Relaxed structures: TiVN

In TiVN, a fraction x of the V atoms was replaced by Ta. Every composition used one cell of 12 atoms with 4 of these sites, and the atoms and the lattice relaxed.

TiVN (P4/nmm), relaxed in PBEsol (Quantum ESPRESSO):
{"group": "P4/nmm", "origin": 2, "cell": {"a": 3.011, "c": 7.128}, "sites": [["N", "2c", 0.25, 0.25, 0.145], ["Ti", "2c", 0.25, 0.25, 0.8585], ["V", "2c", 0.25, 0.25, 0.4167]]}

Ti4TaV3N4 (I4mm), relaxed in PBEsol (Quantum ESPRESSO):
{"group": "I4mm", "cell": {"a": 4.293, "c": 14.626}, "sites": [["N", "2a", 0, 0, 0.183], ["N", "2a", 0, 0, 0.6772], ["N", "4b", 0, 0.5, 0.3214], ["Ta", "2a", 0, 0, 0.0427], ["Ti", "2a", 0, 0, 0.3206], ["Ti", "2a", 0, 0, 0.8192], ["Ti", "4b", 0, 0.5, 0.1833], ["V", "2a", 0, 0, 0.5421], ["V", "4b", 0, 0.5, 0.4529]]}

Ti2TaVN2 (P4mm), relaxed in PBEsol (Quantum ESPRESSO):
{"group": "P4mm", "cell": {"a": 3.057, "c": 7.475}, "sites": [["N", "1a", 0, 0, 0.1409], ["N", "1b", 0.5, 0.5, 0.8648], ["Ta", "1b", 0.5, 0.5, 0.5862], ["Ti", "1a", 0, 0, 0.8731], ["Ti", "1b", 0.5, 0.5, 0.1384], ["V", "1a", 0, 0, 0.3966]]}

Ti4Ta3VN4 (I4mm), relaxed in PBEsol (Quantum ESPRESSO):
{"group": "I4mm", "cell": {"a": 4.145, "c": 16.91}, "sites": [["N", "2a", 0, 0, 0.3144], ["N", "2a", 0, 0, 0.8175], ["N", "4b", 0, 0.5, 0.1857], ["Ta", "2a", 0, 0, 0.4373], ["Ta", "4b", 0, 0.5, 0.0613], ["Ti", "2a", 0, 0, 0.1931], ["Ti", "2a", 0, 0, 0.6935], ["Ti", "4b", 0, 0.5, 0.3087], ["V", "2a", 0, 0, 0.933]]}

TiTaN (P4/nmm), relaxed in r2SCAN (VASP):
{"group": "P4/nmm", "origin": 2, "cell": {"a": 2.956, "c": 8.727}, "sites": [["N", "2c", 0.25, 0.25, 0.1264], ["Ta", "2c", 0.25, 0.25, 0.3701], ["Ti", "2c", 0.25, 0.25, 0.8858]]}

TiTaN (P4/nmm), relaxed in PBEsol (Quantum ESPRESSO):
{"group": "P4/nmm", "origin": 2, "cell": {"a": 2.936, "c": 8.64}, "sites": [["N", "2c", 0.25, 0.25, 0.1277], ["Ta", "2c", 0.25, 0.25, 0.3711], ["Ti", "2c", 0.25, 0.25, 0.8871]]}
